Relaxed structures: amorphous Ge50In18Te32

A learned potential made each cell by melting and quenching, and DFT then relaxed it at 0 K.

A cell of the glass, with its volume free (Ge50In18Te32), relaxed in r2SCAN+rVV10:
100
Lattice="14.1801 0 0 0 14.1801 0 0 0 14.1801" pbc="T T T"
Te 13.736 13.031 0.247
Ge 5.024 8.027 0.386
Ge 6.857 11.75 0.376
Ge 12.41 5.6 0.491
In 7.243 3.747 0.713
In 4.369 2.824 0.827
Ge 2.12 13.692 1.023
In 11.7 1.014 1.34
Te 1.663 9.747 1.358
Ge 5.36 10.245 1.718
Ge 7.588 13.668 1.726
Ge 8.829 7.728 1.833
Te 12.205 9.155 1.813
In 10.154 11.158 1.892
Te 6.471 6.547 2.108
Ge 3.3 11.72 2.115
Ge 2.077 1.78 2.242
Ge 10.559 5.854 2.197
Te 5.185 0.271 2.41
Ge 13.963 5.159 2.449
Ge 13.863 11.255 2.443
Te 9.681 3.383 2.476
Te 13.72 2.511 3.207
Te 2.495 5.462 3.615
Te 10.992 13.232 3.649
Te 8.486 9.62 3.703
In 2.863 8.407 3.787
Ge 8.496 0.098 3.946
Te 5.749 3.398 4.014
Ge 5.473 9.191 4.093
Te 12.129 5.907 4.351
Ge 2.698 0.596 4.549
Ge 3.244 12.316 4.536
In 12.377 8.82 4.714
In 8.46 2.949 5.037
Ge 4.603 5.397 5.327
Ge 0.781 8.943 5.286
Te 8.443 5.979 5.494
Ge 5.289 11.265 5.499
In 12.123 1.129 5.591
Ge 7.26 12.81 5.574
Ge 4.575 1.731 5.716
In 1.178 3.913 5.821
Ge 6.136 7.322 5.817
Te 1.034 11.524 5.761
In 10.052 9.305 6.127
Te 0.949 1.017 6.607
Ge 9.028 11.63 6.878
Ge 6.227 0.41 6.976
Te 11.257 3.486 7.363
Te 3.744 3.806 7.364
Ge 13.433 5.027 7.379
Ge 8.113 1.871 7.486
Te 11.156 13.07 7.635
Ge 9.751 7.121 7.708
Te 1.114 7.893 7.739
Ge 4.703 11.228 7.882
Ge 12.343 7.184 8.151
Ge 5.671 7.532 8.313
In 2.312 10.348 8.608
Ge 4.923 13.501 8.746
In 2.406 0.133 8.96
Ge 9.457 0.39 9.001
Ge 12.775 1.829 8.99
Ge 7.711 6.406 9.074
Ge 6.198 9.831 9.135
Ge 8.351 10.927 9.119
Te 7.293 3.671 9.202
In 3.287 6.674 9.573
Te 0.417 12.261 9.583
Te 0.178 3.93 9.75
Ge 10.07 4.376 10.089
Te 9.993 9.063 10.059
Ge 12.484 5.936 10.4
Ge 8.457 12.929 10.562
In 11.795 11.3 10.72
Te 10.767 1.829 10.839
Ge 6.232 13.916 10.814
Ge 0.581 7.046 11.018
Te 3.162 9.144 11.44
Ge 7.154 6.352 11.529
Ge 5.604 10.124 11.504
Te 2.545 1.34 11.602
Te 4.845 4.978 11.677
Te 13.493 9.267 12.214
In 1.283 11.374 12.224
In 5.687 1.997 12.292
Ge 10.16 12.97 12.422
Ge 5.422 12.403 12.613
In 11.255 7.181 12.658
Te 9.008 4.907 12.76
Ge 6.784 8.395 12.854
Ge 3.069 13.239 12.951
Te 1.286 5.871 13.389
Te 12.384 3.155 13.551
Ge 9.126 8.656 13.628
Ge 9.064 11.097 13.689
In 1.127 2.91 13.894
Te 8.988 0.811 14.064
Ge 3.877 5.678 14.143

A cell of the glass, with its volume free (Ge50In18Te32), relaxed in r2SCAN+rVV10:
100
Lattice="14.215 0 0 0 14.215 0 0 0 14.215" pbc="T T T"
Ge 13.753 7.712 0.216
Te 7.816 4.215 0.28
Ge 3.719 12.26 0.345
In 11.272 11.163 0.422
Ge 7.341 10.446 0.788
Ge 1.381 9.16 0.922
In 3.735 5.788 0.971
Ge 7.632 6.654 1.348
Ge 10.079 7.197 1.404
Te 1.195 4.481 1.648
Ge 5.002 10.436 1.641
Te 2.924 0.146 1.728
Te 7.598 0.109 1.666
Ge 3.573 8.336 1.776
Ge 11.323 5.102 1.939
Ge 13.511 6.19 2.122
Ge 10.602 1.115 2.645
Te 4.75 3.872 2.84
Ge 8.186 11.922 2.834
Te 0.352 10.616 2.869
Te 10.921 12.561 2.874
Te 13.426 1.563 2.984
Te 10.434 8.866 3.419
In 5.371 0.174 3.464
In 6.347 6.855 3.836
Te 7.956 4.347 4.137
Te 4.988 11.429 4.088
Ge 10.488 4.888 4.329
Ge 13.698 6.858 4.452
Te 3.521 7.857 4.474
In 2.25 12.796 4.578
Ge 0.947 8.82 4.738
In 13.523 13.194 4.871
In 3.098 4.601 4.973
Ge 11.341 7.092 5.084
Ge 13.527 2.727 5.333
Ge 0.536 4.901 5.551
In 7.95 11.702 5.722
Te 9.678 1.142 5.924
Ge 5.954 1.181 5.938
Ge 11.246 3.247 5.963
Te 7.382 8.651 6.087
Te 3.313 1.786 6.208
Ge 7.087 3.586 6.597
Te 11.029 11.652 6.66
Ge 0.263 9.795 6.911
Te 14.19 1.078 7.249
Te 5.041 5.423 7.216
In 4.397 9.964 7.269
Ge 11.166 7.769 7.431
Te 5.765 13.155 7.45
Te 1.611 11.867 7.624
In 11.569 0.054 7.745
Ge 0.349 5.47 7.943
Ge 8.787 7.395 7.888
Ge 12.283 9.826 8.095
Ge 8.608 4.854 8.154
Te 1.584 7.822 8.186
Ge 10.963 4.038 8.273
In 3.748 3.191 8.627
Ge 12.315 6.009 8.7
In 7.655 13.931 9.628
Ge 1.623 4.339 9.713
In 9.543 11.491 9.672
Ge 5.589 6.426 9.752
Ge 7.476 8.022 9.825
Te 6.608 10.514 9.812
Te 5.97 2.231 10.155
Ge 11.87 2.805 10.244
Ge 7.172 4.565 10.183
Ge 3.773 8.043 10.42
Te 11.251 0.303 10.547
Ge 11.983 10.397 10.57
In 0.157 8.806 10.748
Ge 14.089 12.597 10.751
Ge 0.073 2.93 10.997
Te 2.184 10.932 11.049
Te 1.473 0.728 11.081
Ge 12.186 6.269 11.148
Ge 2.335 6.098 11.32
Ge 10.961 8.341 11.688
Ge 10.873 4.327 11.933
Ge 8.629 7.576 11.924
Ge 8.553 5.079 12.132
Te 4.79 13.391 12.435
Ge 0.099 6.248 12.503
In 6.74 11.343 12.602
Te 3.9 4.486 12.722
Te 9.55 12.263 12.67
In 8.405 0.876 12.875
Te 4.685 8.664 12.936
Ge 14.177 3.856 13.451
Ge 1.753 11.075 13.643
Te 13.752 12.48 13.613
Ge 7.17 8.243 13.799
In 0.634 1.131 14.043
Ge 11.781 3.715 14.129
Ge 11.469 8.601 14.07
Te 11.236 1.169 14.179
In 5.22 1.839 14.191

A cell of the glass, with its volume free (Ge50In18Te32), relaxed in r2SCAN+rVV10:
100
Lattice="14.1852 0 0 0 14.1852 0 0 0 14.1852" pbc="T T T"
Te 3.363 9.201 0.07
Te 6.19 0.365 0.203
Ge 4.023 1.859 0.169
Ge 11.306 4.696 0.244
In 0.156 1.99 0.31
Ge 10.166 2.454 0.259
In 4.735 11.712 0.406
Ge 9.205 8.282 0.506
In 12.423 10.715 0.551
Te 13.184 7.968 1.033
Ge 7.002 8.511 1.465
Ge 8.632 12.251 1.525
Ge 10.106 10.279 1.633
Te 13.536 4.33 1.732
Ge 10.685 6.665 1.662
Ge 6.649 10.892 1.949
Ge 5.149 4.857 1.995
In 2.6 6.027 2.037
Te 2.823 13.045 2.217
Ge 4.469 2.566 2.525
Ge 10.24 2.107 2.718
Ge 2.499 8.682 2.676
Ge 6.188 0.758 3.02
Te 12.993 12.427 2.982
Ge 8.689 0.078 3.097
Te 0.607 1.18 3.404
Ge 12.292 7.321 3.647
In 1.188 10.906 3.596
Ge 6.792 5.286 3.732
Ge 6.713 7.731 3.709
Ge 12.567 2.804 3.835
Te 9.327 4.442 3.763
Ge 10.663 9.309 3.886
Ge 4.699 13.187 4.064
Ge 2.625 2.718 4.202
Ge 4.49 8.782 4.249
Ge 5.674 10.983 4.171
Ge 2.036 5.113 4.497
Ge 11.33 11.488 4.833
Te 0.324 8.527 5.034
Ge 8.472 8.888 5.005
Ge 9.253 12.909 5.108
In 13.774 4.661 5.484
Ge 7.597 11.143 5.629
Ge 5.898 4.687 5.911
Te 6.036 2.043 6.058
Te 1.697 12.083 6.278
Ge 3.728 13.686 6.323
Ge 3.61 5.564 6.396
Ge 3.369 1.946 6.479
Te 11.21 1.776 6.622
Ge 3.935 8.081 6.56
Ge 14.081 0.001 6.71
Te 11.828 6.391 6.678
Ge 12.576 12.105 6.92
Ge 9.108 0.174 7.128
Ge 8.013 7.751 7.108
Ge 7.722 5.343 7.42
In 10.17 4.218 7.589
In 1.56 8.574 7.682
Ge 5.893 8.759 7.876
Ge 6.674 11.121 7.933
Te 0.301 3.709 8.167
Ge 2.997 3.856 8.227
Ge 4.771 12.66 8.387
Te 13.322 10.137 8.586
Te 10.681 12.793 8.612
In 14.036 6.549 8.676
In 7.636 1.933 8.907
Te 9.807 8.206 8.882
In 8.816 10.772 9.441
Te 0.335 0.295 9.454
Te 3.323 10.852 9.705
Te 6.473 5.237 9.777
Te 5.342 0.365 10.1
Ge 5.526 7.738 10.077
In 0.702 11.807 10.226
In 2.828 1.887 10.274
Te 10.539 3.698 10.619
Te 3.036 7.113 10.632
In 11.741 0.849 10.82
Te 12.506 7.375 11.082
Te 8.845 14.179 11.416
Te 0.393 3.746 12.017
Ge 6.718 8.699 12.016
Te 10.214 10.664 11.988
Te 6.182 11.32 11.979
In 8.456 5.364 12.107
Ge 12.298 5.01 12.163
Ge 9.171 8.121 12.212
Te 4.383 3.714 12.507
In 0.764 8.176 12.656
In 7.85 2.414 12.763
Te 0.455 11.153 13.001
Ge 8.439 12.251 13.145
Te 2.174 0.431 13.183
In 2.189 5.71 13.331
Te 11.986 0.57 13.908
Ge 6.116 5.285 13.902
Ge 5.493 7.734 13.912

A cell of the glass, with its volume free (Ge50In18Te32), relaxed in r2SCAN+rVV10:
100
Lattice="14.1879 0 0 0 14.1879 0 0 0 14.1879" pbc="T T T"
In 7.122 9.49 0.051
In 3.276 5.084 0.195
Ge 13.02 3.845 0.276
Te 5.933 2.344 0.372
Ge 9.209 5.787 0.418
Ge 6.982 6.822 0.397
Ge 11.357 9.6 0.623
Te 10.26 2.102 1.102
In 7.965 0.279 1.157
In 2.657 1.96 1.4
Te 9.198 10.972 1.416
Ge 10.77 7.328 1.465
Te 0.601 7.217 1.573
Ge 12.796 0.097 1.874
Ge 14.148 2.182 1.861
Ge 12.633 5.731 1.858
Ge 3.214 9.03 1.899
Te 0.33 12.124 1.957
Ge 9.105 4.144 2.285
Ge 6.001 12.643 2.273
Ge 6.749 3.683 2.544
Ge 6.255 6.099 2.645
Ge 12.63 10.431 2.645
Ge 3.807 6.329 2.691
Te 3.51 13.713 2.745
Te 5.559 9.825 3.031
Ge 3.355 3.905 3.278
Ge 13.978 8.605 3.636
Ge 9.03 0.613 3.922
Te 10.317 8.134 3.95
Ge 11.425 13.953 3.951
Ge 13.707 2.894 4.232
Ge 12.437 4.99 4.21
Ge 8.829 10.442 4.218
Te 2.028 9.779 4.311
Ge 11.152 11.528 4.323
Ge 5.341 2.979 4.415
Ge 10.068 4.457 4.565
Ge 3.326 7.494 4.896
Ge 6.771 6.628 5.037
Ge 1.677 3.75 5.051
In 4.8 0.479 5.16
Te 7.295 13.17 5.301
Ge 13.461 6.945 5.399
Ge 12.892 0.945 5.595
Ge 9.133 6.48 5.602
Ge 5.46 8.668 5.611
Ge 9.304 2.413 5.691
Ge 1.517 6.098 5.939
Ge 5.865 4.603 6.194
Te 12.801 10.891 6.359
Ge 0.91 14.085 6.415
Te 3.541 12.415 6.522
Te 2.678 2.097 6.885
In 6.061 11.043 6.996
Ge 11.17 1.778 7.162
Ge 7.529 3.15 7.29
Ge 12.555 8.279 7.348
Te 8.909 9.958 7.434
Ge 10.114 7.62 7.616
In 0.218 3.267 8.227
In 4.305 5.256 8.274
Te 9.672 14.111 8.398
In 10.992 11.605 8.454
Ge 11.58 3.735 8.639
Te 1.567 6.141 8.559
Te 1.679 10.051 8.691
Te 5.82 7.668 8.842
Ge 3.867 13.602 8.929
Te 14.083 13.927 8.925
In 6.05 1.466 8.966
Ge 9.103 4.114 9.017
Ge 9.232 6.484 9.654
Ge 13.846 8.44 9.703
Te 5.61 11.772 9.911
Ge 1.839 12.504 9.972
In 4.008 9.422 10.148
Te 4.538 3.679 10.58
Te 12.488 10.788 10.717
In 1.575 2.653 10.823
Te 12.271 2.543 10.953
In 10.014 0.859 11.129
Te 11.452 6.528 11.147
Ge 7.282 7.129 11.086
Te 8.258 3.234 11.425
Te 8.123 9.691 11.463
In 6.059 0.585 11.819
In 10.776 9.089 12.215
Ge 1.603 12.394 12.526
Te 8.518 13.243 12.566
In 0.318 8.027 12.68
Te 3.454 8.415 12.719
Te 2.65 0.659 12.842
Te 0.763 4.85 12.846
In 10.692 4.18 12.969
In 5.874 4.931 12.973
Ge 13.634 11.527 13.531
Te 12.009 13.633 13.66
Te 5.438 11.865 13.845
Ge 3.015 10.79 14.022

A cell of the glass, with its volume free (Ge50In18Te32), relaxed in r2SCAN+rVV10:
100
Lattice="14.1993 0 0 0 14.1993 0 0 0 14.1993" pbc="T T T"
Ge 1.711 5.509 0.032
In 4.305 0.231 0.077
Te 6.991 1.528 0.134
In 10.818 12.043 0.096
Ge 13.66 8.89 0.347
In 3.017 10.289 0.275
In 11.966 4.341 0.677
Ge 5.491 5.664 0.907
Ge 6.772 7.783 1.029
Te 11.245 0.485 1.244
In 13.959 13.817 1.674
Te 12.36 7.237 1.892
Ge 8.489 13.706 1.915
Ge 0.963 9.807 2.056
Te 4.947 9.304 2.173
Te 9.149 4.763 2.326
Te 9.475 10.843 2.309
In 6.46 11.825 2.411
Ge 1.894 5.717 2.471
Ge 8.879 7.804 2.459
In 1.739 1.304 2.71
Te 3.897 13.53 2.686
Ge 4.305 5.73 3.116
Ge 0.483 7.609 3.174
Te 13.35 11.388 3.15
Ge 1.018 3.742 3.635
Te 12.583 3.722 3.772
Te 4.748 3.176 4.06
In 7.593 3.188 4.061
Te 8.249 0.501 4.376
In 11.453 0.698 4.423
Ge 1.161 12.17 4.921
Te 7.736 7.795 4.959
Te 11.511 8.776 5.033
Te 3.016 9.539 5.032
Te 0.349 0.535 5.183
In 4.823 7.293 5.249
In 7.147 10.808 5.235
Ge 13.752 7.461 5.451
Te 1.538 4.59 6.149
Te 9.953 11.973 6.061
In 12.691 5.092 6.452
In 10.167 6.598 6.561
Ge 1.069 8.976 6.664
Ge 4.735 2.391 6.815
Te 8.314 3.878 6.893
Ge 5.505 14.114 6.899
Te 13.983 11.265 7.209
Ge 11.489 10.197 7.287
Te 2.888 13.124 7.273
In 12.048 0.168 7.634
Ge 2.452 2.712 7.788
Ge 5.192 6.577 7.794
In 8.11 13.378 7.81
Ge 0.937 0.69 7.92
Te 5.721 10.232 7.948
Ge 5.915 4.214 8.035
Ge 9.217 1.724 8.448
Te 12.664 3.09 8.806
Ge 9.362 7.624 8.881
Ge 6.874 8.055 8.958
Ge 1.464 8.261 8.968
Te 13.168 7.293 9.112
Ge 3.233 6.56 9.347
Te 5.186 0.343 9.565
In 3.688 11.662 9.711
Ge 2.45 4.258 9.768
Ge 10.69 9.654 9.759
Ge 10.275 3.488 9.921
Te 8.587 11.479 10.128
Ge 7.385 1.626 10.155
Ge 1.397 10.28 10.435
Ge 6.26 3.759 10.465
Ge 9.624 5.807 10.572
Te 12.082 13.172 10.556
Ge 12.99 10.668 10.711
Te 1.732 0.461 10.755
In 0.085 4.236 10.923
Ge 6.379 7.747 11.354
Ge 4.047 3.668 11.568
Ge 7.476 5.509 11.641
Ge 13.04 6.43 11.638
Ge 4 7.345 11.582
Ge 13.699 0.336 12.207
Ge 8.422 0.762 12.195
Ge 2.295 8.928 12.314
Te 10.513 2.376 12.371
Ge 8.881 12.549 12.517
Ge 2.865 1.835 12.694
Ge 10.802 6.243 12.718
Te 10.057 8.847 12.735
Te 4.686 12.034 12.706
Ge 0.575 7.377 13.053
Ge 3.923 5.512 13.2
Ge 7.397 9.042 13.174
Ge 12.789 10.729 13.201
Te 0.696 12.386 13.548
Te 0.641 3.086 13.694
Ge 7.04 11.46 13.821
In 7.554 4.389 14.111

A cell of the glass, with its volume free (Ge50In18Te32), relaxed in r2SCAN+rVV10:
100
Lattice="14.2159 0 0 0 14.2159 0 0 0 14.2159" pbc="T T T"
Ge 2.534 3.818 0.256
Te 4.015 0.309 0.398
Ge 6.868 3.384 0.404
In 9.585 4.48 0.422
In 5.467 12.024 0.616
Te 7.88 13.701 0.605
Ge 13.134 11.201 0.707
Te 1.636 11.853 0.753
Ge 12.159 7.401 1.077
Ge 1.757 7.97 1.052
Ge 13.101 5.141 1.163
Te 9.82 10.482 1.27
Ge 1.313 5.589 1.436
Te 5.993 9.42 1.51
Ge 13.853 9.003 1.708
In 13.969 0.925 1.799
Te 8.303 6.613 2.269
In 3.124 2.195 2.382
Ge 10.361 8.242 2.498
Ge 12.682 3.147 2.558
Te 5.946 2.933 2.899
In 3.55 8.763 2.882
Te 10.136 2.614 2.966
In 6.76 0.274 3.114
Te 4.588 6.118 3.512
In 1.506 13.352 3.543
Ge 2.069 5.404 3.746
Te 4.624 12.715 3.741
Ge 9.888 12.283 3.935
Te 12.431 13.217 4
Ge 13.752 8.939 4.145
In 9.593 5.079 4.272
Ge 1.836 3.102 4.55
Ge 13.593 3.229 4.815
Ge 11.356 8.64 4.802
Ge 0.667 6.913 5.025
Te 7.658 9.527 5.035
Ge 0.723 10.945 5.036
Te 8.418 14.085 5.38
Te 3.182 9.793 5.604
Ge 9.997 10.52 5.741
In 6.471 11.944 5.755
Ge 11.148 6.444 5.939
In 12.923 0.935 5.998
Ge 13.335 5.351 6.047
In 5.041 4.892 6.09
Te 7.755 4.317 6.242
Te 5.051 1.859 6.581
Te 1.391 14.148 6.597
Ge 2.491 2.289 6.807
Ge 2.041 7.693 6.831
Te 10.663 2.299 7.199
Te 13.795 10.79 7.481
Ge 3.866 6.411 7.909
Te 5.648 8.319 7.951
In 7.664 6.458 8.205
Ge 10.228 6.761 8.246
Ge 9.479 10.646 8.217
Ge 13.926 4.79 8.335
Te 5.398 12.426 8.308
Ge 0.693 8.649 8.642
Ge 1.721 3.466 8.841
Ge 6.192 0.774 8.859
In 8.933 0.835 9.012
Ge 12.032 3.429 9.134
In 1.797 12.467 9.063
Te 11.109 8.947 9.347
Ge 10.225 12.738 9.385
Te 12.764 13.443 9.571
Te 6.868 4.052 9.773
Te 2.783 9.71 9.75
Ge 3.233 5.131 9.895
Ge 14.092 6.655 9.98
In 7.223 10.536 10.016
Ge 10.535 5.116 10.075
Ge 12.926 1.632 10.552
Ge 1.147 1.989 10.743
In 4.672 0.846 11.131
Ge 4.696 3.678 11.254
Ge 2.173 13.987 11.344
Ge 12.215 6.148 11.487
Ge 1.739 6.173 11.507
Ge 8.691 4.613 11.73
Te 7.463 7.911 11.652
Te 9.121 12.165 11.712
Te 9.286 1.917 11.849
Te 5.045 11.413 12.038
Ge 1.794 10.556 12.228
Te 13.182 10.192 12.308
Ge 1.111 3.863 12.436
Ge 11.847 2.042 12.679
In 9.57 9.483 12.779
Ge 2.451 8.196 12.899
Ge 11.747 8.027 12.951
Ge 12.935 4.302 13.059
In 5.071 8.656 13.057
Ge 6.367 1.219 13.39
Te 4.873 4.964 13.679
Ge 1.292 0.041 13.801
Te 12.109 14.026 14.047
